Relaxed structures from a DFT study of Si2H6 adsorbed on bare NiAl(110)

They can include metastable forms and reference structures, such as a clean host or a free molecule. Learned potentials proposed many of the starting structures, and made any amorphous part.

A slab (Al32H6Ni32Si2), relaxed in r2SCAN+rVV10 with the first 32 atoms held:
72
Lattice="11.4299 0 0 -5.7149 8.0822 0 0 0 27" pbc="T T F"
Al 1.429 0 5
Al 4.286 0 5
Al 7.144 0 5
Al 10.001 0 5
Ni 0 2.021 5
Ni 2.857 2.021 5
Ni 5.715 2.021 5
Ni 8.572 2.021 5
Al -1.429 4.041 5
Al 1.429 4.041 5
Al 4.286 4.041 5
Al 7.144 4.041 5
Ni -2.857 6.062 5
Ni 0 6.062 5
Ni 2.857 6.062 5
Ni 5.715 6.062 5
Ni 0 0 7.021
Ni 2.857 0 7.021
Ni 5.715 0 7.021
Ni 8.572 0 7.021
Al -1.429 2.021 7.021
Al 1.429 2.021 7.021
Al 4.286 2.021 7.021
Al 7.144 2.021 7.021
Ni -2.857 4.041 7.021
Ni 0 4.041 7.021
Ni 2.857 4.041 7.021
Ni 5.715 4.041 7.021
Al -4.286 6.062 7.021
Al -1.429 6.062 7.021
Al 1.429 6.062 7.021
Al 4.286 6.062 7.021
Ni 0.012 1.995 9.047
Ni 2.878 2.024 9.018
Ni 5.708 2.009 9.035
Ni 8.543 2.006 9.018
Al -1.404 4.041 9.039
Al 1.415 4.023 9.028
Al 4.277 4.042 9.044
Al 7.131 4.05 9.019
Ni -2.835 6.045 9.021
Al -1.408 8.07 9.034
Al 1.426 8.08 9.021
Al 4.282 8.067 9.048
Ni 0.012 6.038 9.054
Ni 2.835 6.074 9.056
Ni 5.705 6.078 9.07
Al -4.283 8.059 9.059
Al 9.945 2.064 10.943
Ni 8.549 4.065 10.918
Ni -2.79 8.061 10.941
Al 1.484 1.934 11.048
Ni 2.803 4.014 10.992
Ni 5.708 4.043 10.957
Ni 0.048 8.073 11.001
Ni 8.56 0.009 11.111
Al 7.122 2.082 11.108
Al -4.248 6.031 11.13
Al 1.411 6.041 11.068
Al 4.257 5.987 11.114
Al -1.423 6.058 11.141
Ni 5.72 7.995 11.114
Al 4.296 2.016 11.161
Ni 0.013 3.944 11.206
H 1.465 4.353 11.966
H 1.409 7.808 11.954
H -5.609 8.049 12.714
Si 9.981 0.513 12.871
Si -0.711 2.886 13.203
H 0.521 2.596 14.001
H -1.687 3.568 14.095
H 3.924 7.996 14.189

A slab (Al32H6Ni32Si2), relaxed in rev-vdW-DF2 with the first 32 atoms held:
72
Lattice="11.5225 0 0 -5.7612 8.1476 0 0 0 27.2187" pbc="T T F"
Al 1.441 0 5.04
Al 4.321 0 5.04
Al 7.202 0 5.04
Al 10.082 0 5.04
Ni 0 2.037 5.04
Ni 2.88 2.037 5.04
Ni 5.761 2.037 5.04
Ni 8.641 2.037 5.04
Al -1.441 4.074 5.04
Al 1.441 4.074 5.04
Al 4.321 4.074 5.04
Al 7.202 4.074 5.04
Ni -2.88 6.111 5.04
Ni 0 6.111 5.04
Ni 2.88 6.111 5.04
Ni 5.761 6.111 5.04
Ni 0 0 7.078
Ni 2.88 0 7.078
Ni 5.761 0 7.078
Ni 8.641 0 7.078
Al -1.441 2.037 7.078
Al 1.441 2.037 7.078
Al 4.321 2.037 7.078
Al 7.202 2.037 7.078
Ni -2.88 4.074 7.078
Ni 0 4.074 7.078
Ni 2.88 4.074 7.078
Ni 5.761 4.074 7.078
Al -4.321 6.111 7.078
Al -1.441 6.111 7.078
Al 1.441 6.111 7.078
Al 4.321 6.111 7.078
Al 1.418 0 9.138
Al 4.343 0.001 9.138
Ni -0.008 2.013 9.12
Ni 2.878 2.028 9.075
Ni 5.769 2.011 9.126
Ni 8.642 2.009 9.1
Al -1.437 4.082 9.084
Al 1.437 4.067 9.084
Al 4.323 4.067 9.086
Al 7.2 4.081 9.086
Ni -2.878 6.121 9.075
Ni 0.008 6.136 9.12
Ni 2.881 6.139 9.1
Ni 5.753 6.137 9.126
Al 7.211 0 9.159
Al 10.073 0 9.158
Ni 2.881 0 11.016
Ni 2.875 4.042 11.014
Ni -2.875 4.106 11.014
Ni 0 4.074 11.024
Ni 5.761 4.074 11.019
Al -1.459 2.127 11.166
Al 1.457 2.057 11.216
Al 4.301 2.066 11.218
Al 7.222 2.134 11.171
Al 1.459 6.022 11.166
Al 4.301 6.014 11.172
Al -4.301 6.082 11.218
Al -1.457 6.092 11.216
Ni 5.773 0.017 11.252
Ni 5.749 8.131 11.252
Ni 8.642 0.001 11.351
H 5.518 0.018 12.817
H -5.518 8.132 12.817
Si 10.098 0.028 13.129
Si 1.424 8.121 13.129
H 10.108 1.248 14.009
H 1.414 6.902 14.01
H 7.228 1.143 14.072
H 4.295 7.007 14.073

A slab (Al32H6Ni32Si2), relaxed in vdW-DF2 with the first 32 atoms held:
72
Lattice="11.7522 0 0 -5.8761 8.3101 0 0 0 27.7614" pbc="T T F"
Al 1.469 0 5.141
Al 4.407 0 5.141
Al 7.346 0 5.141
Al 10.283 0 5.141
Ni 0 2.078 5.141
Ni 2.938 2.078 5.141
Ni 5.876 2.078 5.141
Ni 8.814 2.078 5.141
Al -1.469 4.155 5.141
Al 1.469 4.155 5.141
Al 4.407 4.155 5.141
Al 7.346 4.155 5.141
Ni -2.938 6.233 5.141
Ni 0 6.233 5.141
Ni 2.938 6.233 5.141
Ni 5.876 6.233 5.141
Ni 0 0 7.219
Ni 2.938 0 7.219
Ni 5.876 0 7.219
Ni 8.814 0 7.219
Al -1.469 2.078 7.219
Al 1.469 2.078 7.219
Al 4.407 2.078 7.219
Al 7.346 2.078 7.219
Ni -2.938 4.155 7.219
Ni 0 4.155 7.219
Ni 2.938 4.155 7.219
Ni 5.876 4.155 7.219
Al -4.407 6.233 7.219
Al -1.469 6.233 7.219
Al 1.469 6.233 7.219
Al 4.407 6.233 7.219
Ni 2.936 2.06 9.237
Ni -2.936 6.251 9.237
Al 1.432 0 9.342
Al 4.444 0.001 9.342
Ni -0.02 2.049 9.286
Ni 5.896 2.047 9.294
Ni 8.815 2.048 9.259
Al 1.466 4.141 9.271
Al 4.409 4.142 9.273
Al -1.466 4.169 9.271
Al 7.343 4.169 9.273
Ni 0.02 6.261 9.286
Ni 2.937 6.263 9.259
Ni 5.856 6.263 9.294
Al 7.365 0.001 9.386
Al 10.263 0 9.386
Ni 2.938 0 11.243
Ni 2.93 4.119 11.244
Ni -2.93 4.192 11.244
Ni 0 4.155 11.256
Ni 5.876 4.155 11.251
Al 1.487 2.096 11.436
Al 4.384 2.107 11.439
Al -1.498 2.168 11.383
Al 7.377 2.181 11.385
Al 1.498 6.143 11.383
Al 4.375 6.13 11.385
Al -4.384 6.204 11.439
Al -1.487 6.215 11.436
Ni 5.908 0.021 11.527
Ni 5.844 8.29 11.527
Ni 8.814 0.001 11.759
H 5.713 0.027 13.177
H -5.713 8.285 13.177
Si 10.337 0.014 13.54
Si 1.415 8.297 13.54
H 7.351 1.165 14.449
H 10.326 1.218 14.416
H 1.426 7.094 14.417
H 4.401 7.146 14.449

A slab (Al32H6Ni32Si2), relaxed in RPBE with the first 32 atoms held:
72
Lattice="11.6665 0 0 -5.8332 8.2494 0 0 0 27.5589" pbc="T T F"
Al 1.459 0 5.104
Al 4.375 0 5.104
Al 7.292 0 5.104
Al 10.208 0 5.104
Ni 0 2.063 5.104
Ni 2.916 2.063 5.104
Ni 5.833 2.063 5.104
Ni 8.749 2.063 5.104
Al -1.459 4.125 5.104
Al 1.459 4.125 5.104
Al 4.375 4.125 5.104
Al 7.292 4.125 5.104
Ni -2.916 6.188 5.104
Ni 0 6.188 5.104
Ni 2.916 6.188 5.104
Ni 5.833 6.188 5.104
Ni 0 0 7.166
Ni 2.916 0 7.166
Ni 5.833 0 7.166
Ni 8.749 0 7.166
Al -1.459 2.063 7.166
Al 1.459 2.063 7.166
Al 4.375 2.063 7.166
Al 7.292 2.063 7.166
Ni -2.916 4.125 7.166
Ni 0 4.125 7.166
Ni 2.916 4.125 7.166
Ni 5.833 4.125 7.166
Al -4.375 6.188 7.166
Al -1.459 6.188 7.166
Al 1.459 6.188 7.166
Al 4.375 6.188 7.166
Ni -0.01 2.039 9.228
Ni 5.843 2.037 9.234
Ni 8.75 2.035 9.21
Ni 2.914 2.052 9.184
Al -1.456 4.132 9.203
Al 1.456 4.118 9.203
Al 4.376 4.118 9.204
Al 7.291 4.132 9.204
Ni -2.914 6.198 9.184
Ni 0.01 6.211 9.228
Ni 2.917 6.215 9.21
Ni 5.824 6.213 9.234
Al 1.435 0 9.257
Al 4.398 0 9.257
Al 7.301 0 9.276
Al 10.199 0 9.276
Ni 2.917 0 11.164
Ni 0 4.125 11.172
Ni 2.912 4.097 11.164
Ni 5.833 4.125 11.166
Ni -2.912 4.153 11.164
Al -1.477 2.144 11.296
Al 1.475 2.082 11.333
Al 4.355 2.091 11.335
Al 7.311 2.151 11.3
Al 1.477 6.106 11.296
Al 4.356 6.099 11.3
Al -4.355 6.16 11.335
Al -1.475 6.168 11.333
Ni 5.846 0.015 11.412
Ni 5.821 8.235 11.412
Ni 8.75 0 11.511
H 5.607 0.013 12.989
H -5.607 8.238 12.989
Si 10.224 0.025 13.301
Si 1.442 8.225 13.301
H 7.307 1.144 14.248
H 10.235 1.238 14.193
H 1.431 7.013 14.194
H 4.359 7.106 14.249
